Li3CdTi4Al4Ga4 (Fmm2)

This crystal was built from MgTiGa2 (P4/mmm; itself a constructed crystal) by replacing Mg by Cd, then making a 2 + 2 superlattice of Ga and Al (100) planes, then replacing 75% of the Cd by Li in an ordered pattern.

Method
Structure relaxed by r2SCAN in our DFT code. Relaxed separately: the hybrid HSE06 (our DFT code), the machine-learned potential MACE-MPA-0 and the hybrid HISS (our DFT code).

Computing times, on virtual CPUs of a shared AMD EPYC server
Method | k-points | One run
r2SCAN (our DFT code) | 6×6×6 | 2.5 min on 1 CPU
r2SCAN (VASP) | 6×6×6 | not given
r2SCAN-L (VASP) | 6×6×6 | not given
r2SCAN+SOC (our DFT code) | 6×6×6 | 2.8 min on 4 CPUs
HISS (our DFT code) | 6×6×6 | 1.8 min on 8 CPUs
HSE06 (our DFT code) | 6×6×6 | 1.9 min on 8 CPUs
MACE-MPA-0 | n/a | under 1 s on 1 CPU
One run is the wall time to compute the 16-atom cell from scratch, at fixed geometry with those k-points, plus any analysis of its bands, orbitals and charges, which differs between methods.

HSE06 tends to make a metal's bands too wide and its moments too large, so a GGA is often nearer to measurement. HISS tends to make a metal's bands too wide and its moments too large, so a GGA is often nearer to measurement. HISS is a doubly range-separated hybrid on PBE, with exact exchange only at middle range. The density of states is a broadened average over interpolated bands, and can be 20% or more from the value at the Fermi level itself.

Structure
Orthorhombic, Fmm2 (No. 42), with a = 7.704 Å, b = 8.060 Å, c = 16.069 Å
Li 4a (0, 0, 0.9994), 4a (0, 0, 0.4980), 4a (0, 0, 0.7514)
Cd 4a (0, 0, 0.2502)
Ti 8c (0, 0.250, 0.1252), 8c (0, 0.251, 0.3741)
Al 8b (1/4, 1/4, 0.5000), 8d (0.256, 0, 0.1215)
Ga 8b (1/4, 1/4, 0.2489), 8d (0.256, 0, 0.3809)

Stability
At 0 K, MACE-MPA-0 finds no imaginary vibration in a supercell of 64 atoms. Its r2SCAN energy of mixing from CdTiAlGa and LiTiAlGa in the Pmm2 structure is +9 meV/atom.

Properties
Property | r2SCAN | HSE06 | MACE-MPA-0 | HISS
Formation energy (eV/atom) | −0.331 | −0.327 | −0.307 | n/a
Volume per atom (Å³) | 15.59 | 15.58 | 15.66 | 15.41
Bulk modulus (GPa) | n/a | n/a | 87 | n/a
Density of states within 0.4 eV of E_F (states/eV per atom) | 0.37 | 0.30 | n/a | 0.27

It has no band gap in r2SCAN, and the states at the Fermi level are mainly Ti d. It has none in HISS or HSE06 either.